Relaxed structures: Cu3Au(111) on Ga-ended Ti2GaC(0001) (211 MAX structure)

The metal film is strained to fit the substrate, and the learned potential PET-MAD placed it. DFT then relaxed the substrate's upper half and the film's two nearest planes, with the rest of the film rigid.

The interface (16 Au, 26 C, 48 Cu, 26 Ga and 52 Ti atoms), relaxed in r2SCAN+rVV10:
168
Lattice="-10.7141 2.6511 0 3.0612 -10.6042 0 0 0 30.5081" pbc="T T F"
Ti 1.53 -9.721 5.5
Ti -6.123 -7.07 5.5
Ti -3.062 -7.07 5.5
Ti -0.001 -7.07 5.5
Ti -7.654 -4.419 5.5
Ti -4.592 -4.419 5.5
Ti -1.531 -4.419 5.5
Ti -9.184 -1.768 5.5
Ti -6.123 -1.768 5.5
Ti -3.062 -1.768 5.5
Ti -0.001 -1.768 5.5
Ti -7.654 0.883 5.5
Ti -4.592 0.883 5.5
C -4.593 -7.954 6.615
C -1.532 -7.954 6.615
C 1.529 -7.954 6.615
C -6.124 -5.303 6.615
C -3.062 -5.303 6.615
C -0.001 -5.303 6.615
C -7.654 -2.652 6.615
C -4.593 -2.652 6.615
C -1.532 -2.652 6.615
C -9.185 -0.001 6.615
C -6.124 0 6.615
C -3.062 0 6.615
C -0.001 0 6.615
Ti -3.062 -8.837 7.781
Ti -0.001 -8.837 7.781
Ti -7.654 -6.186 7.781
Ti -4.593 -6.186 7.781
Ti -1.532 -6.186 7.781
Ti 1.53 -6.186 7.781
Ti -6.123 -3.535 7.781
Ti -3.062 -3.535 7.781
Ti -0.001 -3.535 7.781
Ti -7.654 -0.884 7.781
Ti -4.593 -0.884 7.781
Ti -1.532 -0.884 7.781
Ti -9.185 1.767 7.781
Ga 1.531 -9.72 9.956
Ga -6.122 -7.069 9.956
Ga -3.061 -7.069 9.956
Ga 0 -7.069 9.956
Ga -7.653 -4.418 9.956
Ga -4.592 -4.418 9.956
Ga -1.531 -4.418 9.956
Ga -9.183 -1.767 9.956
Ga -6.122 -1.767 9.956
Ga -3.061 -1.767 9.956
Ga 0 -1.767 9.956
Ga -7.653 0.884 9.956
Ga -4.592 0.884 9.956
Ti -3.064 -8.842 12.145
Ti 0.003 -8.841 12.117
Ti -7.638 -6.209 12.141
Ti -1.52 -6.173 12.141
Ti 1.532 -6.184 12.142
Ti -4.607 -0.885 12.139
Ti -4.581 -6.196 12.158
Ti -6.128 -3.539 12.152
Ti -3.055 -3.527 12.156
Ti 0 -3.528 12.17
Ti -7.656 -0.89 12.166
Ti -1.518 -0.889 12.151
Ti -9.174 1.763 12.175
C -4.577 -7.953 13.318
C 1.536 -7.973 13.25
C -1.514 -7.946 13.253
C -6.111 -5.32 13.276
C -3.048 -5.293 13.279
C -0.008 -5.298 13.298
C -7.652 -2.665 13.308
C -4.608 -2.648 13.275
C -1.531 -2.644 13.32
C -9.181 0.001 13.32
C -6.125 -0.015 13.299
C -3.07 0.003 13.256
C -10.694 2.647 13.31
Ti 1.515 -9.733 14.411
Ti -3.008 -7.065 14.418
Ti 0.031 -7.094 14.409
Ti -7.662 -4.472 14.405
Ti -4.588 -4.414 14.42
Ti -9.192 -1.786 14.445
Ti -3.098 -1.741 14.412
Ti -4.589 0.913 14.406
Ti -6.103 -7.063 14.48
Ti -1.537 -4.413 14.473
Ti -6.125 -1.778 14.473
Ti -0.003 -1.759 14.473
Ti -7.628 0.88 14.458
Ga 0.011 -8.892 16.549
Ga -2.985 -8.637 16.647
Ga 1.726 -6.287 16.572
Ga -1.147 -6.107 16.624
Ga -3.793 -5.822 16.597
Ga -6.25 -4.323 16.624
Ga -7.878 -0.99 16.617
Ga -1.782 -0.908 16.575
Ga -4.766 -0.562 16.6
Ga -7.774 -6.63 16.678
Ga 0.03 -3.494 16.661
Ga -3.715 -3.059 16.67
Ga -8.927 1.705 16.682
Cu 1.19 -9.953 18.58
Cu -1.429 -9.42 18.595
Au 0.324 -7.288 18.593
Cu -2.514 -6.795 18.597
Cu -3.632 -1.398 18.643
Cu -4.363 -8.701 18.725
Cu -6.921 -8.031 18.696
Au -5.184 -6.017 18.687
Cu -7.685 -5.032 18.65
Cu -0.604 -4.791 18.729
Cu -3.068 -4.227 18.735
Cu -5.662 -3.308 18.729
Cu -8.342 -2.592 18.702
Au -1.058 -2.143 18.669
Au -6.383 -0.741 18.655
Cu -9.127 0.01 18.659
Au 2.693 -9.472 20.698
Cu 0.024 -8.875 20.695
Au -2.673 -8.309 20.701
Cu 1.829 -6.856 20.735
Cu -0.827 -6.292 20.737
Au 1.092 -4.235 20.72
Cu -2.212 -0.905 20.713
Cu -4.915 -0.303 20.726
Cu -5.355 -7.556 20.773
Cu -3.502 -5.654 20.751
Cu -6.125 -4.868 20.774
Cu -1.547 -3.574 20.772
Au -4.157 -2.91 20.75
Cu -6.881 -2.233 20.765
Cu 0.39 -1.58 20.764
Cu -7.628 0.312 20.755
Cu 1.532 -8.449 22.781
Cu -1.146 -7.787 22.781
Cu -3.825 -7.124 22.781
Cu -6.503 -6.461 22.781
Cu 0.767 -5.798 22.781
Au -1.911 -5.135 22.781
Cu -4.59 -4.473 22.781
Au -7.269 -3.81 22.781
Cu 0.002 -3.147 22.781
Cu -2.677 -2.484 22.781
Cu -5.355 -1.822 22.781
Cu -8.034 -1.159 22.781
Cu -0.764 -0.496 22.781
Au -3.442 0.167 22.781
Cu -6.121 0.829 22.781
Au -8.799 1.492 22.781
Cu 1.15 -9.996 24.926
Cu -1.529 -9.333 24.926
Cu -4.207 -8.67 24.926
Cu -6.886 -8.007 24.926
Au 0.384 -7.345 24.926
Cu -2.294 -6.682 24.926
Au -4.973 -6.019 24.926
Cu -7.651 -5.356 24.926
Cu -0.381 -4.694 24.926
Cu -3.059 -4.031 24.926
Cu -5.738 -3.368 24.926
Cu -8.416 -2.705 24.926
Au -1.146 -2.043 24.926
Cu -3.825 -1.38 24.926
Au -6.503 -0.717 24.926
Cu -9.182 -0.054 24.926

The substrate's slab alone (26 C, 26 Ga and 52 Ti atoms), relaxed in r2SCAN+rVV10:
104
Lattice="-10.7141 2.6511 0 3.0612 -10.6042 0 0 0 30.5081" pbc="T T F"
Ti 1.53 -9.721 5.5
Ti -6.123 -7.07 5.5
Ti -3.062 -7.07 5.5
Ti -0.001 -7.07 5.5
Ti -7.654 -4.419 5.5
Ti -4.592 -4.419 5.5
Ti -1.531 -4.419 5.5
Ti -9.184 -1.768 5.5
Ti -6.123 -1.768 5.5
Ti -3.062 -1.768 5.5
Ti -0.001 -1.768 5.5
Ti -7.654 0.883 5.5
Ti -4.592 0.883 5.5
C -4.593 -7.954 6.615
C -1.532 -7.954 6.615
C 1.529 -7.954 6.615
C -6.124 -5.303 6.615
C -3.062 -5.303 6.615
C -0.001 -5.303 6.615
C -7.654 -2.652 6.615
C -4.593 -2.652 6.615
C -1.532 -2.652 6.615
C -9.185 -0.001 6.615
C -6.124 0 6.615
C -3.062 0 6.615
C -0.001 0 6.615
Ti -3.062 -8.837 7.781
Ti -0.001 -8.837 7.781
Ti -7.654 -6.186 7.781
Ti -4.593 -6.186 7.781
Ti -1.532 -6.186 7.781
Ti 1.53 -6.186 7.781
Ti -6.123 -3.535 7.781
Ti -3.062 -3.535 7.781
Ti -0.001 -3.535 7.781
Ti -7.654 -0.884 7.781
Ti -4.593 -0.884 7.781
Ti -1.532 -0.884 7.781
Ti -9.185 1.767 7.781
Ga 1.531 -9.72 9.956
Ga -6.122 -7.069 9.956
Ga -3.061 -7.069 9.956
Ga 0 -7.069 9.956
Ga -7.653 -4.418 9.956
Ga -4.592 -4.418 9.956
Ga -1.531 -4.418 9.956
Ga -9.183 -1.767 9.956
Ga -6.122 -1.767 9.956
Ga -3.061 -1.767 9.956
Ga 0 -1.767 9.956
Ga -7.653 0.884 9.956
Ga -4.592 0.884 9.956
Ti 0 -8.836 12.149
Ti -7.653 -6.184 12.15
Ti -4.592 -6.186 12.148
Ti -1.53 -6.186 12.148
Ti 1.531 -6.185 12.149
Ti -6.122 -3.534 12.148
Ti -3.061 -3.534 12.145
Ti 0.002 -3.535 12.146
Ti -7.653 -0.883 12.149
Ti -4.592 -0.882 12.149
Ti -1.529 -0.881 12.147
Ti -9.183 1.768 12.149
Ti -3.061 -8.837 12.15
C -4.59 -7.952 13.28
C -1.53 -7.954 13.281
C 1.53 -7.951 13.281
C -6.123 -5.3 13.281
C -3.062 -5.302 13.278
C 0.001 -5.3 13.28
C -7.653 -2.651 13.281
C -1.53 -2.65 13.274
C -4.59 -2.65 13.278
C -9.184 0 13.28
C -6.123 0.001 13.282
C -3.06 0.002 13.28
C 0 0.001 13.281
Ti 1.531 -9.717 14.446
Ti -6.118 -7.067 14.442
Ti -3.057 -7.069 14.445
Ti -0.003 -7.067 14.445
Ti -7.655 -4.417 14.448
Ti -4.59 -4.416 14.444
Ti -1.535 -4.416 14.439
Ti -9.18 -1.765 14.447
Ti -6.121 -1.77 14.441
Ti -3.055 -1.766 14.44
Ti -0.002 -1.771 14.441
Ti -7.657 0.887 14.446
Ti -4.591 0.881 14.448
Ga -3.068 -8.848 16.589
Ga -0.013 -8.83 16.577
Ga -7.637 -6.175 16.585
Ga -4.59 -6.204 16.582
Ga -1.549 -6.161 16.576
Ga 1.506 -6.18 16.584
Ga -6.138 -3.553 16.582
Ga -0.012 -3.567 16.577
Ga -3.05 -3.521 16.567
Ga -7.618 -0.856 16.583
Ga -4.605 -0.919 16.593
Ga -1.517 -0.857 16.582
Ga -9.236 1.777 16.582

The substrate's slab alone (26 C, 26 Ga and 52 Ti atoms), relaxed in r2SCAN+rVV10:
104
Lattice="-10.7141 2.6511 0 3.0612 -10.6042 0 0 0 30.5081" pbc="T T F"
Ti 1.53 -9.721 5.5
Ti -6.123 -7.07 5.5
Ti -3.062 -7.07 5.5
Ti -0.001 -7.07 5.5
Ti -7.654 -4.419 5.5
Ti -4.592 -4.419 5.5
Ti -1.531 -4.419 5.5
Ti -9.184 -1.768 5.5
Ti -6.123 -1.768 5.5
Ti -3.062 -1.768 5.5
Ti -0.001 -1.768 5.5
Ti -7.654 0.883 5.5
Ti -4.592 0.883 5.5
C -4.593 -7.954 6.615
C -1.532 -7.954 6.615
C 1.529 -7.954 6.615
C -6.124 -5.303 6.615
C -3.062 -5.303 6.615
C -0.001 -5.303 6.615
C -7.654 -2.652 6.615
C -4.593 -2.652 6.615
C -1.532 -2.652 6.615
C -9.185 -0.001 6.615
C -6.124 0 6.615
C -3.062 0 6.615
C -0.001 0 6.615
Ti -3.062 -8.837 7.781
Ti -0.001 -8.837 7.781
Ti -7.654 -6.186 7.781
Ti -4.593 -6.186 7.781
Ti -1.532 -6.186 7.781
Ti 1.53 -6.186 7.781
Ti -6.123 -3.535 7.781
Ti -3.062 -3.535 7.781
Ti -0.001 -3.535 7.781
Ti -7.654 -0.884 7.781
Ti -4.593 -0.884 7.781
Ti -1.532 -0.884 7.781
Ti -9.185 1.767 7.781
Ga 1.531 -9.72 9.956
Ga -6.122 -7.069 9.956
Ga -3.061 -7.069 9.956
Ga 0 -7.069 9.956
Ga -7.653 -4.418 9.956
Ga -4.592 -4.418 9.956
Ga -1.531 -4.418 9.956
Ga -9.183 -1.767 9.956
Ga -6.122 -1.767 9.956
Ga -3.061 -1.767 9.956
Ga 0 -1.767 9.956
Ga -7.653 0.884 9.956
Ga -4.592 0.884 9.956
Ti -3.061 -8.837 12.141
Ti 0 -8.837 12.141
Ti -7.653 -6.186 12.141
Ti -4.592 -6.186 12.141
Ti -1.531 -6.186 12.141
Ti 1.531 -6.186 12.141
Ti -6.122 -3.535 12.141
Ti -3.061 -3.535 12.141
Ti 0 -3.535 12.141
Ti -7.653 -0.884 12.141
Ti -4.592 -0.884 12.141
Ti -1.531 -0.884 12.141
Ti -9.183 1.767 12.141
C -4.592 -7.953 13.272
C -1.531 -7.953 13.272
C 1.531 -7.953 13.272
C -6.122 -5.302 13.272
C -3.061 -5.302 13.272
C 0 -5.302 13.272
C -7.653 -2.651 13.272
C -4.592 -2.651 13.272
C -1.53 -2.651 13.272
C -9.183 0 13.272
C -6.122 0 13.272
C -3.061 0 13.272
C 0 0 13.272
Ti 1.531 -9.721 14.435
Ti -6.122 -7.07 14.435
Ti -3.061 -7.07 14.435
Ti 0 -7.07 14.435
Ti -7.652 -4.419 14.435
Ti -4.591 -4.419 14.435
Ti -1.53 -4.419 14.435
Ti -9.183 -1.768 14.435
Ti -6.122 -1.768 14.435
Ti -3.061 -1.768 14.435
Ti 0 -1.768 14.435
Ti -7.652 0.883 14.435
Ti -4.591 0.883 14.435
Ga -3.062 -8.837 16.572
Ga -0.001 -8.837 16.572
Ga -7.654 -6.186 16.572
Ga -4.593 -6.186 16.572
Ga -1.531 -6.186 16.572
Ga 1.53 -6.186 16.572
Ga -6.123 -3.535 16.572
Ga -3.062 -3.535 16.572
Ga -0.001 -3.535 16.572
Ga -7.654 -0.884 16.572
Ga -4.593 -0.884 16.572
Ga -1.532 -0.884 16.572
Ga -9.184 1.767 16.572

The strained film alone (16 Au and 48 Cu atoms), relaxed in r2SCAN+rVV10:
64
Lattice="-10.7141 2.6511 0 3.0612 -10.6042 0 0 0 30.5081" pbc="T T F"
Au 0.096 -7.594 19.041
Au -5.261 -6.268 19.041
Au -1.434 -2.292 19.041
Au -6.791 -0.966 19.041
Cu -2.551 -6.805 19.151
Cu -7.908 -5.479 19.151
Cu -0.794 -4.979 19.151
Cu -3.254 -4.371 19.151
Cu -6.151 -3.653 19.151
Cu -8.611 -3.045 19.151
Cu -4.082 -1.502 19.151
Cu -9.439 -0.177 19.151
Cu -2.325 0.323 19.151
Cu -4.785 0.932 19.151
Cu -7.682 1.649 19.151
Cu -10.142 2.257 19.151
Au 2.393 -9.802 21.096
Cu -0.277 -9.104 21.147
Au -2.964 -8.476 21.096
Cu -5.634 -7.778 21.147
Cu 1.593 -7.161 21.147
Cu -1.025 -6.513 21.147
Cu -3.764 -5.835 21.147
Cu -6.382 -5.188 21.147
Au 0.862 -4.5 21.096
Cu -1.807 -3.802 21.147
Au -4.495 -3.174 21.096
Cu -7.164 -2.476 21.147
Cu 0.063 -1.859 21.147
Cu -2.555 -1.211 21.147
Cu -5.294 -0.533 21.147
Cu -7.912 0.114 21.147
Cu 1.247 -8.696 23.16
Cu -1.432 -8.033 23.16
Cu -4.11 -7.37 23.16
Cu -6.789 -6.707 23.16
Cu 0.482 -6.044 23.16
Au -2.197 -5.382 23.16
Cu -4.875 -4.719 23.16
Au -7.554 -4.056 23.16
Cu -0.283 -3.393 23.16
Cu -2.962 -2.731 23.16
Cu -5.641 -2.068 23.16
Cu -8.319 -1.405 23.16
Cu -1.049 -0.742 23.16
Au -3.727 -0.08 23.16
Cu -6.406 0.583 23.16
Au -9.084 1.246 23.16
Au 0.099 -7.591 25.305
Cu -2.579 -6.928 25.305
Au -5.258 -6.265 25.305
Cu -7.936 -5.603 25.305
Cu -0.666 -4.94 25.305
Cu -3.345 -4.277 25.305
Cu -6.023 -3.614 25.305
Cu -8.702 -2.951 25.305
Au -1.431 -2.289 25.305
Cu -4.11 -1.626 25.305
Au -6.789 -0.963 25.305
Cu -9.467 -0.3 25.305
Cu -2.197 0.362 25.305
Cu -4.875 1.025 25.305
Cu -7.554 1.688 25.305
Cu -10.232 2.351 25.305
